Relaxed structures from a DFT study of these cases:
- tetrakis(ethylmethylamido)hafnium adsorbed on a full inhibitor layer of ethanol (bound by EtOH → C2H5O* + ½ H2; 5.7 per nm²) on bare Ru(0001)
- the reaction Hf(NEtMe)4 → C12H31HfN4* + H* (by C-H scission; Hf(NEtMe)4 = tetrakis(ethylmethylamido)hafnium) at a full inhibitor layer of ethanol (bound by EtOH → C2H5O* + ½ H2; 5.7 per nm²) on bare Ru(0001)
- the reaction [C2H5O]* + Hf(NEtMe)4 → NEtMe* + [C2H5O]Hf(NEtMe)3 (Hf(NEtMe)4 = tetrakis(ethylmethylamido)hafnium) at a full inhibitor layer of ethanol (bound by EtOH → C2H5O* + ½ H2; 5.7 per nm²) on bare Ru(0001)
- the reaction Hf(NEtMe)4 → Hf(NEtMe)3* + NEtMe* (Hf(NEtMe)4 = tetrakis(ethylmethylamido)hafnium) at a full inhibitor layer of ethanol (bound by EtOH → C2H5O* + ½ H2; 5.7 per nm²) on bare Ru(0001)
- tetrakis(ethylmethylamido)hafnium adsorbed on a full inhibitor layer of ethanol (bound by EtOH → C2H5O* + ½ H2; 5.7 per nm²), less one molecule per cell, on bare Ru(0001)
- the reaction Hf(NEtMe)4 → C12H31HfN4* + H* (by C-H scission; Hf(NEtMe)4 = tetrakis(ethylmethylamido)hafnium) at a full inhibitor layer of ethanol (bound by EtOH → C2H5O* + ½ H2; 5.7 per nm²), less one molecule per cell, on bare Ru(0001)
- the reaction Hf(NEtMe)4 → Hf(NEtMe)3* + NEtMe* (Hf(NEtMe)4 = tetrakis(ethylmethylamido)hafnium) at a full inhibitor layer of ethanol (bound by EtOH → C2H5O* + ½ H2; 5.7 per nm²), less one molecule per cell, on bare Ru(0001)
- the reaction [C2H5O]* + Hf(NEtMe)4 → NEtMe* + [C2H5O]Hf(NEtMe)3 (Hf(NEtMe)4 = tetrakis(ethylmethylamido)hafnium) at a full inhibitor layer of ethanol (bound by EtOH → C2H5O* + ½ H2; 5.7 per nm²), less one molecule per cell, on bare Ru(0001)

They can include metastable forms and reference structures, such as a clean host or a free molecule. Learned potentials proposed many of the starting structures, and made any amorphous part.

A slab (C30H77HfN4O9Ru100), relaxed in r2SCAN+rVV10 with the first 50 atoms held:
221
Lattice="13.485 0 0 -6.7425 11.6784 0 0 0 30" pbc="T T F"
Ru 0 1.557 6
Ru 2.697 1.557 6
Ru 5.394 1.557 6
Ru 8.091 1.557 6
Ru 10.788 1.557 6
Ru -1.349 3.893 6
Ru 1.348 3.893 6
Ru 4.045 3.893 6
Ru 6.742 3.893 6
Ru 9.439 3.893 6
Ru -2.697 6.229 6
Ru 0 6.229 6
Ru 2.697 6.229 6
Ru 5.394 6.229 6
Ru 8.091 6.229 6
Ru -4.046 8.564 6
Ru -1.349 8.564 6
Ru 1.348 8.564 6
Ru 4.045 8.564 6
Ru 6.742 8.564 6
Ru -5.394 10.9 6
Ru -2.697 10.9 6
Ru 0 10.9 6
Ru 2.697 10.9 6
Ru 5.394 10.9 6
Ru 1.348 0.779 8.126
Ru 4.045 0.779 8.126
Ru 6.742 0.779 8.126
Ru 9.439 0.779 8.126
Ru 12.136 0.779 8.126
Ru 0 3.114 8.126
Ru 2.697 3.114 8.126
Ru 5.394 3.114 8.126
Ru 8.091 3.114 8.126
Ru 10.788 3.114 8.126
Ru -1.349 5.45 8.126
Ru 1.348 5.45 8.126
Ru 4.045 5.45 8.126
Ru 6.742 5.45 8.126
Ru 9.439 5.45 8.126
Ru -2.697 7.786 8.126
Ru 0 7.786 8.126
Ru 2.697 7.786 8.126
Ru 5.394 7.786 8.126
Ru 8.091 7.786 8.126
Ru -4.046 10.121 8.126
Ru -1.349 10.121 8.126
Ru 1.348 10.121 8.126
Ru 4.045 10.121 8.126
Ru 6.742 10.121 8.126
Ru 0.007 1.546 10.246
Ru 10.78 1.538 10.247
Ru 8.107 1.556 10.249
Ru -1.346 3.902 10.234
Ru 4.05 3.901 10.221
Ru 6.739 3.877 10.242
Ru 9.438 3.887 10.24
Ru 0.008 6.221 10.249
Ru 8.099 6.235 10.249
Ru 6.742 8.562 10.217
Ru -2.691 10.891 10.205
Ru 2.693 1.553 10.261
Ru 5.4 1.554 10.27
Ru 1.349 3.899 10.281
Ru -2.696 6.221 10.27
Ru 2.697 6.229 10.274
Ru 5.391 6.241 10.278
Ru -4.045 8.56 10.259
Ru -1.327 8.565 10.25
Ru 1.359 8.555 10.252
Ru 4.049 8.568 10.282
Ru -5.397 10.909 10.275
Ru -0.005 10.897 10.257
Ru 2.711 10.904 10.256
Ru 5.393 10.896 10.28
Ru 4.066 0.726 12.282
Ru 6.81 0.798 12.315
Ru 9.373 0.776 12.342
Ru 12.119 0.812 12.297
Ru -0.045 3.103 12.279
Ru 2.743 3.125 12.282
Ru 5.357 3.122 12.29
Ru 10.833 3.106 12.292
Ru 8.089 3.178 12.291
Ru 4.054 5.43 12.312
Ru 6.779 5.394 12.301
Ru 9.482 5.436 12.31
Ru -1.356 5.469 12.288
Ru -2.665 7.761 12.295
Ru -0.013 7.798 12.292
Ru 2.7 7.783 12.307
Ru 5.428 7.782 12.308
Ru 8.081 7.811 12.336
Ru -3.996 10.139 12.288
Ru -1.342 10.106 12.324
Ru 1.329 10.074 12.264
Ru 6.759 10.08 12.297
Ru 1.353 0.817 12.357
Ru 1.309 5.481 12.374
Ru 4.033 10.11 12.377
H -4.058 7.056 13.339
O 4.008 3.881 13.848
O -2.634 10.856 13.847
O 12.054 2.332 13.854
O 6.857 8.58 13.895
O 7.83 4.459 13.982
O 8.048 0.805 14.079
O 1.346 1.138 14.355
O 1.263 5.613 14.402
O 4.091 10.012 14.389
H -1.236 7.159 14.65
H 2.846 8.373 14.669
H 0.707 3.657 14.754
H 4.572 8.04 14.775
H 0.422 10.76 14.793
H -0.589 4.846 14.891
H -5.129 10.874 14.924
H 6.685 11.406 14.923
H 6.886 2.917 14.978
C 3.82 8.81 15.021
H 2.175 10.884 15.049
H 5.238 1.147 15.121
C 0.495 4.686 15.097
H 0.466 8.418 15.058
C 1.235 11.45 15.061
C 0.971 0.057 15.155
C 7.303 3.911 15.187
H 3.482 1.213 15.327
H 10.053 1.336 15.284
C 11.935 2.339 15.267
C 3.877 3.911 15.271
H 4.855 5.793 15.29
H 7.612 6.525 15.318
C 7.217 8.629 15.268
H 8.25 8.998 15.323
C -2.455 10.925 15.258
H -3.077 5.737 15.43
H -3.67 7.359 15.446
H 11.42 0.248 15.46
H 2.915 3.454 15.523
H 6.493 4.556 15.538
H 3.103 5.899 15.478
H -1.553 10.362 15.527
C 4.39 0.699 15.647
H 11.541 3.32 15.569
C 11.037 1.23 15.742
H -0.54 2.24 15.669
H 4.667 3.286 15.695
C -1.601 7.215 15.687
H -3.314 10.437 15.735
C 3.989 5.332 15.766
H 6.571 9.364 15.758
H 9.234 3.256 15.866
C -2.951 6.698 15.941
C 7.122 7.28 15.938
H 6.088 6.987 16.099
C 0.459 8.253 16.143
C 8.378 3.814 16.248
C 7.732 0.35 16.448
H 6.888 1.038 16.44
H 1.234 7.523 16.378
C 3.776 8.994 16.533
C 1.076 0.362 16.648
C 0.722 4.731 16.608
H 8.708 4.809 16.551
N -0.853 7.764 16.584
H 0.685 9.192 16.65
H 4.53 0.832 16.725
H 8.607 0.883 16.818
H 10.929 1.275 16.832
H 3 9.708 16.822
H 2.066 0.743 16.902
H 1.759 4.513 16.863
H 4.124 5.362 16.853
H 7.619 7.315 16.914
H 4.733 9.383 16.89
H 0.34 1.102 16.966
H 0.477 5.707 17.031
H -3.192 6.621 17.002
H 3.584 8.036 17.026
H 7.992 3.295 17.131
H 0.093 3.977 17.091
H -5.847 11.125 17.224
H 0.756 11.227 17.16
H -3.242 10.779 17.946
H -3.473 9.036 17.98
H 10.672 4.707 18.27
H -1.159 5.216 18.515
C -3.194 9.903 18.601
Hf -1.211 7.882 18.755
H 1.07 9.452 18.949
C -2.14 5.162 19.014
H 2.445 8.357 19.011
H 5.423 0.076 19.064
H 8.849 6.12 19.073
N -1.856 9.735 19.162
N -2.579 6.522 19.315
H -3.972 10.004 19.367
N 0.592 7.48 19.536
C 1.504 8.616 19.511
H 2.146 6.084 19.579
C 9.539 6.601 19.783
C -1.345 10.936 19.799
H -1.598 3.284 19.932
H 0.544 5.427 19.859
H -4.249 7.642 19.899
C 1.191 6.277 20.091
H -0.311 10.75 20.1
C -2.026 4.245 20.226
H 1.736 8.997 20.513
H 10.481 4.049 20.667
H 9.406 6.11 20.754
H -3.163 11.664 20.752
H -1.389 4.691 20.992
C -2.146 11.376 21.02
H 5.07 0.562 21.488
C 1.416 6.339 21.597
H -2.199 10.57 21.755
H 2.113 7.133 21.868
H 1.831 5.396 21.959
H 0.472 6.523 22.115

A slab (C18H45O9Ru100), relaxed in r2SCAN+rVV10 with the first 50 atoms held:
172
Lattice="13.485 0 0 -6.7425 11.6784 0 0 0 25" pbc="T T F"
Ru 0 1.557 6
Ru 2.697 1.557 6
Ru 5.394 1.557 6
Ru 8.091 1.557 6
Ru 10.788 1.557 6
Ru -1.349 3.893 6
Ru 1.348 3.893 6
Ru 4.045 3.893 6
Ru 6.742 3.893 6
Ru 9.439 3.893 6
Ru -2.697 6.229 6
Ru 0 6.229 6
Ru 2.697 6.229 6
Ru 5.394 6.229 6
Ru 8.091 6.229 6
Ru -4.046 8.564 6
Ru -1.349 8.564 6
Ru 1.348 8.564 6
Ru 4.045 8.564 6
Ru 6.742 8.564 6
Ru -5.394 10.9 6
Ru -2.697 10.9 6
Ru 0 10.9 6
Ru 2.697 10.9 6
Ru 5.394 10.9 6
Ru 1.348 0.779 8.126
Ru 4.045 0.779 8.126
Ru 6.742 0.779 8.126
Ru 9.439 0.779 8.126
Ru 12.136 0.779 8.126
Ru 0 3.114 8.126
Ru 2.697 3.114 8.126
Ru 5.394 3.114 8.126
Ru 8.091 3.114 8.126
Ru 10.788 3.114 8.126
Ru -1.349 5.45 8.126
Ru 1.348 5.45 8.126
Ru 4.045 5.45 8.126
Ru 6.742 5.45 8.126
Ru 9.439 5.45 8.126
Ru -2.697 7.786 8.126
Ru 0 7.786 8.126
Ru 2.697 7.786 8.126
Ru 5.394 7.786 8.126
Ru 8.091 7.786 8.126
Ru -4.046 10.121 8.126
Ru -1.349 10.121 8.126
Ru 1.348 10.121 8.126
Ru 4.045 10.121 8.126
Ru 6.742 10.121 8.126
Ru 8.102 1.549 10.241
Ru 10.779 1.539 10.246
Ru 0.01 1.551 10.243
Ru -1.343 3.903 10.237
Ru 4.048 3.899 10.226
Ru 6.735 3.87 10.243
Ru 9.438 3.891 10.245
Ru 0 6.229 10.235
Ru 6.746 8.555 10.225
Ru -2.69 10.891 10.214
Ru 2.691 1.554 10.269
Ru 5.396 1.556 10.276
Ru 1.353 3.889 10.272
Ru -2.699 6.227 10.261
Ru 2.698 6.223 10.271
Ru 5.382 6.235 10.277
Ru 8.107 6.239 10.252
Ru -4.044 8.552 10.265
Ru -1.336 8.565 10.266
Ru 1.343 8.562 10.252
Ru 4.054 8.571 10.268
Ru -5.396 10.91 10.278
Ru -0.009 10.896 10.256
Ru 2.713 10.902 10.255
Ru 5.393 10.899 10.281
Ru 4.069 0.719 12.292
Ru 6.81 0.804 12.319
Ru 9.376 0.772 12.334
Ru 12.124 0.82 12.301
Ru -0.034 3.101 12.286
Ru 2.723 3.138 12.297
Ru 5.345 3.122 12.307
Ru 10.836 3.096 12.284
Ru 8.087 3.163 12.276
Ru 4.045 5.422 12.322
Ru 6.771 5.415 12.28
Ru 9.421 5.437 12.337
Ru -1.386 5.46 12.287
Ru 1.28 5.499 12.323
Ru -2.724 7.744 12.284
Ru 2.724 7.79 12.287
Ru 5.428 7.785 12.302
Ru 8.098 7.807 12.324
Ru -4.001 10.118 12.295
Ru -1.342 10.108 12.321
Ru 1.307 10.096 12.261
Ru 6.751 10.079 12.292
Ru 1.353 0.792 12.372
Ru 0.015 7.751 12.352
Ru 4.025 10.115 12.368
O -1.325 2.376 13.84
O 6.758 8.531 13.845
O -2.621 10.831 13.838
O 3.986 3.884 13.858
O 8.109 4.56 13.875
O 8.104 0.867 14.045
O 0.652 6.613 14.073
H 2.531 8.339 14.266
O 1.369 0.897 14.369
H -1.112 5.491 14.372
O 3.937 9.893 14.373
H 4.206 7.875 14.704
C 3.461 8.679 14.837
H -5.12 10.596 14.846
H 0.719 10.741 14.847
H 6.693 11.144 14.836
C -0.315 6.064 14.934
H -1.575 7.792 15.104
H 2.415 11.157 15.132
C -5.765 11.452 15.109
C 1.406 11.572 15.092
H 5.134 1.155 15.189
H 8.261 3 15.202
C 8.247 4.093 15.225
H 10.358 4.36 15.193
H 2.399 5.504 15.226
H 5.927 6.457 15.219
C -1.227 2.38 15.262
C 3.747 3.83 15.273
C 6.752 8.442 15.269
C -2.384 10.846 15.253
H 2.998 3.053 15.448
H 7.677 6.535 15.363
H -1.426 10.35 15.442
H 11.407 0.412 15.502
H 3.394 1.045 15.47
H 10.238 1.736 15.512
H -0.202 2.092 15.499
H -1.388 3.406 15.61
H 0.171 5.308 15.568
H 7.656 8.934 15.639
H 5.882 8.999 15.627
C 4.355 0.598 15.718
H 4.046 5.917 15.707
C 6.75 6.999 15.693
H -3.174 10.257 15.734
C 11.235 1.438 15.842
H 4.684 3.525 15.754
H 7.36 4.411 15.784
C 9.518 4.635 15.834
C 3.267 5.161 15.793
C -0.997 7.131 15.759
H 9.501 5.725 15.9
H -0.248 7.728 16.287
C 3.034 8.737 16.298
C 7.776 0.515 16.425
H 6.838 1.063 16.359
H 2.185 9.404 16.439
H -1.673 6.679 16.489
C 1.04 0.006 16.614
H 2.753 7.743 16.649
H 4.53 0.672 16.795
H 8.553 1.203 16.762
H 9.677 4.217 16.831
H 2.991 5.07 16.847
H 6.667 6.907 16.779
H 2.043 0.285 16.937
H 0.352 0.79 16.93
H 11.265 1.459 16.935
H 3.865 9.105 16.906
H -5.986 10.768 17.138
H 0.923 11.416 17.186

A slab (C18H45O9Ru100), relaxed in r2SCAN+rVV10 with the first 50 atoms held:
172
Lattice="13.485 0 0 -6.7425 11.6784 0 0 0 25" pbc="T T F"
Ru 0 1.557 6
Ru 2.697 1.557 6
Ru 5.394 1.557 6
Ru 8.091 1.557 6
Ru 10.788 1.557 6
Ru -1.349 3.893 6
Ru 1.348 3.893 6
Ru 4.045 3.893 6
Ru 6.742 3.893 6
Ru 9.439 3.893 6
Ru -2.697 6.229 6
Ru 0 6.229 6
Ru 2.697 6.229 6
Ru 5.394 6.229 6
Ru 8.091 6.229 6
Ru -4.046 8.564 6
Ru -1.349 8.564 6
Ru 1.348 8.564 6
Ru 4.045 8.564 6
Ru 6.742 8.564 6
Ru -5.394 10.9 6
Ru -2.697 10.9 6
Ru 0 10.9 6
Ru 2.697 10.9 6
Ru 5.394 10.9 6
Ru 1.348 0.779 8.126
Ru 4.045 0.779 8.126
Ru 6.742 0.779 8.126
Ru 9.439 0.779 8.126
Ru 12.136 0.779 8.126
Ru 0 3.114 8.126
Ru 2.697 3.114 8.126
Ru 5.394 3.114 8.126
Ru 8.091 3.114 8.126
Ru 10.788 3.114 8.126
Ru -1.349 5.45 8.126
Ru 1.348 5.45 8.126
Ru 4.045 5.45 8.126
Ru 6.742 5.45 8.126
Ru 9.439 5.45 8.126
Ru -2.697 7.786 8.126
Ru 0 7.786 8.126
Ru 2.697 7.786 8.126
Ru 5.394 7.786 8.126
Ru 8.091 7.786 8.126
Ru -4.046 10.121 8.126
Ru -1.349 10.121 8.126
Ru 1.348 10.121 8.126
Ru 4.045 10.121 8.126
Ru 6.742 10.121 8.126
Ru 0.015 1.564 10.237
Ru 2.693 1.563 10.241
Ru 8.087 1.554 10.243
Ru 10.776 1.567 10.248
Ru -1.355 3.9 10.248
Ru 4.031 3.898 10.24
Ru 0.006 6.226 10.22
Ru 5.382 6.238 10.239
Ru 1.335 8.567 10.244
Ru 4.057 8.56 10.248
Ru -5.393 10.895 10.23
Ru 2.7 10.899 10.245
Ru 5.397 1.541 10.253
Ru 1.355 3.894 10.274
Ru 6.759 3.886 10.272
Ru 9.426 3.897 10.273
Ru -2.703 6.215 10.258
Ru 2.694 6.225 10.265
Ru 8.11 6.229 10.259
Ru -4.043 8.563 10.265
Ru -1.341 8.572 10.265
Ru 6.74 8.567 10.252
Ru -2.693 10.892 10.268
Ru -0.005 10.899 10.262
Ru 5.394 10.886 10.277
Ru 1.331 0.718 12.297
Ru 4.035 0.821 12.313
Ru 6.76 0.807 12.328
Ru 9.459 0.768 12.282
Ru 12.11 0.782 12.256
Ru -0.05 3.087 12.306
Ru 2.691 3.051 12.331
Ru 5.381 3.132 12.267
Ru 10.831 3.127 12.324
Ru 4.063 5.441 12.305
Ru 6.744 5.426 12.288
Ru 9.453 5.442 12.308
Ru -1.331 5.489 12.305
Ru 1.348 5.461 12.303
Ru -0.004 7.749 12.307
Ru -2.725 7.775 12.312
Ru 2.728 7.819 12.29
Ru 5.47 7.787 12.33
Ru 8.066 7.755 12.329
Ru -4.029 10.112 12.313
Ru -1.325 10.133 12.325
Ru 1.372 10.081 12.307
Ru 4.021 10.092 12.319
Ru 6.769 10.171 12.33
Ru 8.105 3.036 12.361
H -2.703 9.351 13.381
O 5.322 4.744 13.833
O 0.135 6.273 13.877
O 2.699 9.303 13.882
O 3.727 2.142 13.961
O -1.344 2.719 13.955
O 6.754 7.395 13.979
O -5.923 11.293 14.039
O 7.363 1.804 14.09
H 9.283 1.124 14.551
H 1.214 11.636 14.793
H 12.539 0.257 14.933
C 8.226 1.016 14.903
H -1.342 4.555 14.88
H 2.55 5.989 15.037
H 6.599 9.163 15.005
C 0.137 0.29 15.107
H 2.634 0.792 15.063
H 0.427 1.344 15.074
H -2.294 7.567 15.134
H -4.548 8.522 15.122
C 3.28 1.66 15.222
C -1.358 3.492 15.151
C 5.213 4.921 15.238
C 6.844 8.114 15.199
C 0.454 6.404 15.272
C 2.74 9.228 15.308
H 10.007 3.429 15.371
H 1.565 4.569 15.384
H 4.932 5.964 15.427
H 5.093 0.566 15.535
H 7.313 5.224 15.532
H 0.585 7.471 15.483
H 4.764 9.89 15.457
H 6.786 3.544 15.635
H 4.396 4.28 15.59
C 1.699 5.628 15.621
H 2.96 8.192 15.588
H -0.988 9.625 15.612
H 3.583 11.191 15.598
H 2.684 2.448 15.704
H -0.442 3.267 15.713
H 1.743 9.481 15.69
C 8.232 8.014 15.787
C 6.522 4.566 15.896
H -0.398 6.048 15.855
H 8.547 6.975 15.891
H 6.092 7.705 15.889
H -2.662 9.974 15.907
C 3.79 10.155 15.868
C 10.896 3.192 15.964
C 4.472 1.287 16.073
H 10.863 2.136 16.244
C -2.156 7.937 16.18
H 5.083 2.164 16.289
C -1.819 9.388 16.286
C 8.141 1.394 16.37
H 8.412 2.433 16.543
C -6.265 11.393 16.467
H 6.792 10.404 16.623
H -5.183 11.321 16.6
H 7.126 1.232 16.731
H 1.922 5.729 16.687
H 8.274 8.485 16.772
H 10.88 3.802 16.87
H 4.147 0.843 17.018
H 8.815 0.761 16.953
H 6.451 4.659 16.984
H 3.833 10.075 16.958
O -2.281 7.189 17.119
H 0.082 0.377 17.243
H -1.595 9.669 17.313

A slab (C30H77HfN4O9Ru100), relaxed in r2SCAN+rVV10 with the first 50 atoms held:
221
Lattice="13.485 0 0 -6.7425 11.6784 0 0 0 30" pbc="T T F"
Ru 0 1.557 6
Ru 2.697 1.557 6
Ru 5.394 1.557 6
Ru 8.091 1.557 6
Ru 10.788 1.557 6
Ru -1.349 3.893 6
Ru 1.348 3.893 6
Ru 4.045 3.893 6
Ru 6.742 3.893 6
Ru 9.439 3.893 6
Ru -2.697 6.229 6
Ru 0 6.229 6
Ru 2.697 6.229 6
Ru 5.394 6.229 6
Ru 8.091 6.229 6
Ru -4.046 8.564 6
Ru -1.349 8.564 6
Ru 1.348 8.564 6
Ru 4.045 8.564 6
Ru 6.742 8.564 6
Ru -5.394 10.9 6
Ru -2.697 10.9 6
Ru 0 10.9 6
Ru 2.697 10.9 6
Ru 5.394 10.9 6
Ru 1.348 0.779 8.126
Ru 4.045 0.779 8.126
Ru 6.742 0.779 8.126
Ru 9.439 0.779 8.126
Ru 12.136 0.779 8.126
Ru 0 3.114 8.126
Ru 2.697 3.114 8.126
Ru 5.394 3.114 8.126
Ru 8.091 3.114 8.126
Ru 10.788 3.114 8.126
Ru -1.349 5.45 8.126
Ru 1.348 5.45 8.126
Ru 4.045 5.45 8.126
Ru 6.742 5.45 8.126
Ru 9.439 5.45 8.126
Ru -2.697 7.786 8.126
Ru 0 7.786 8.126
Ru 2.697 7.786 8.126
Ru 5.394 7.786 8.126
Ru 8.091 7.786 8.126
Ru -4.046 10.121 8.126
Ru -1.349 10.121 8.126
Ru 1.348 10.121 8.126
Ru 4.045 10.121 8.126
Ru 6.742 10.121 8.126
Ru 0.02 1.546 10.25
Ru 8.088 1.565 10.24
Ru 10.785 1.555 10.238
Ru -1.356 3.904 10.248
Ru 4.04 3.891 10.24
Ru 6.746 3.885 10.238
Ru 0.002 6.227 10.219
Ru 5.386 6.227 10.25
Ru 8.099 6.23 10.25
Ru -1.347 8.563 10.244
Ru 6.739 8.551 10.231
Ru -0.01 10.896 10.244
Ru 2.708 10.893 10.241
Ru 5.379 1.545 10.258
Ru 2.684 1.555 10.259
Ru 1.366 3.891 10.278
Ru 9.433 3.892 10.267
Ru -2.697 6.227 10.266
Ru 2.697 6.224 10.269
Ru -4.04 8.545 10.266
Ru 1.343 8.571 10.276
Ru 4.04 8.566 10.269
Ru -5.397 10.911 10.283
Ru -2.69 10.898 10.26
Ru 5.395 10.89 10.277
Ru 4.064 0.755 12.293
Ru 6.751 0.751 12.305
Ru 9.37 0.765 12.272
Ru 12.124 0.808 12.284
Ru -0.051 3.092 12.277
Ru 5.394 3.09 12.26
Ru 8.098 3.122 12.294
Ru 10.823 3.11 12.316
Ru 6.737 5.405 12.308
Ru 9.455 5.418 12.287
Ru -1.335 5.469 12.31
Ru 1.331 5.477 12.31
Ru 4.023 5.462 12.286
Ru -0.006 7.768 12.31
Ru 2.716 7.79 12.299
Ru 5.382 7.771 12.314
Ru 8.043 7.771 12.293
Ru -4.014 10.122 12.291
Ru -1.341 10.113 12.294
Ru 1.337 10.125 12.293
Ru 6.74 10.059 12.295
Ru 1.345 0.76 12.381
Ru 2.72 3.115 12.363
Ru -2.729 7.793 12.391
Ru 4.027 10.156 12.368
O 8.089 0.246 13.898
O -1.334 2.425 13.872
O 0.04 6.28 13.862
O 6.61 8.431 13.902
H 5.413 3.404 14.154
O 2.956 3.052 14.313
H 4.541 4.986 14.309
O 6.612 5.116 14.312
N -3.135 7.829 14.317
O 4.102 10.589 14.335
O 1.342 0.761 14.358
H -3.498 9.925 14.351
H 8.47 2.89 14.562
C 5.485 4.451 14.644
H -6.034 10.523 14.646
H 8.758 5.523 14.711
H 1.158 3.914 14.786
H -2.322 5.993 14.848
H 12.953 0.053 14.909
C -3.737 8.993 14.922
H -1.274 9.649 14.873
H 1.329 8.268 15.01
H -4.819 8.914 14.992
H 2.253 10.014 15.033
H 5.397 0.439 15.092
H 6.845 2.312 15.052
H 3.495 8.779 15.092
C -6.201 11.527 15.057
C 8.362 0.814 15.175
C -1.067 2.756 15.235
C 2.172 3.804 15.194
H 2.328 6.822 15.214
H 4.736 7.057 15.185
C 3.321 9.852 15.237
H 9.434 0.723 15.335
C 7.909 2.244 15.266
H -1.015 3.85 15.305
H 2.577 4.827 15.275
C 0.192 6.513 15.269
C -3.015 6.732 15.262
C 6.259 8.57 15.287
H 5.665 9.478 15.346
H -0.084 2.344 15.47
C 9.168 6.027 15.594
H -0.679 7.07 15.609
C 1.418 7.326 15.55
H 0.184 10.218 15.653
H 0.214 5.541 15.774
C -0.9 10.131 15.795
H 7.849 0.22 15.939
C 5.526 7.39 15.866
H 7.175 8.733 15.866
H -3.332 9.169 15.928
H 10.398 2.663 15.956
H 6.199 6.557 16.035
H 8.401 6.716 15.952
C -1.534 11.496 15.974
H 11.301 1.132 16.068
C 5.362 4.155 16.144
H -2.617 11.414 16.089
C 11.369 2.216 16.168
H -2.579 7.14 16.186
H 8.091 2.65 16.266
H 4.942 3.163 16.307
H 2.049 2.08 16.439
H 9.338 5.269 16.365
C -5.888 11.505 16.546
C 2.115 3.157 16.57
H 6.356 4.206 16.587
H 4.722 4.887 16.637
H 1.489 7.542 16.621
C 3.6 10.21 16.693
H -4.819 11.351 16.717
H 5.066 7.683 16.815
H 5.61 0.32 16.858
O -1.156 9.286 16.891
H 4.662 10.135 16.935
H 3.277 11.223 16.935
H 0.559 0.755 17.035
H 7.053 10.69 17.028
H 1.235 3.504 17.123
H 11.64 2.452 17.202
H 2.994 3.381 17.172
H 3.058 9.518 17.344
H -1.384 6.113 17.673
H -3.81 8.087 17.818
H 1.106 5.741 18.078
H 1.154 10.716 18.197
H -0.991 4.529 18.329
H 7.162 0.602 18.514
C -0.988 5.598 18.553
H 2.627 7.478 18.71
H 7.454 8.5 18.777
Hf -0.904 8.949 18.78
C 0.42 6.06 18.884
C -3.935 7.986 18.9
C 0.779 11.361 19.009
H 9.347 6.918 19.091
N 0.536 7.492 19.082
H -4.969 9.871 19.14
H 9.511 0.471 19.336
C 8.342 8.811 19.333
H -1.673 5.776 19.384
C 1.896 7.822 19.462
N -2.689 8.368 19.534
H 2.024 8.899 19.58
N -0.325 10.68 19.666
H 0.768 5.529 19.787
C 8.69 0.05 19.921
H 5.452 0.784 20.26
H 2.178 7.351 20.417
H 8.127 8.686 20.395
H 2.32 10.855 20.459
H 8.391 0.796 20.657
C -0.994 11.484 20.668
C -2.634 8.085 20.957
H -1.9 10.98 21.009
H -2.883 7.034 21.173
H -1.621 8.26 21.343
H -3.309 8.718 21.547
H -0.366 11.671 21.548
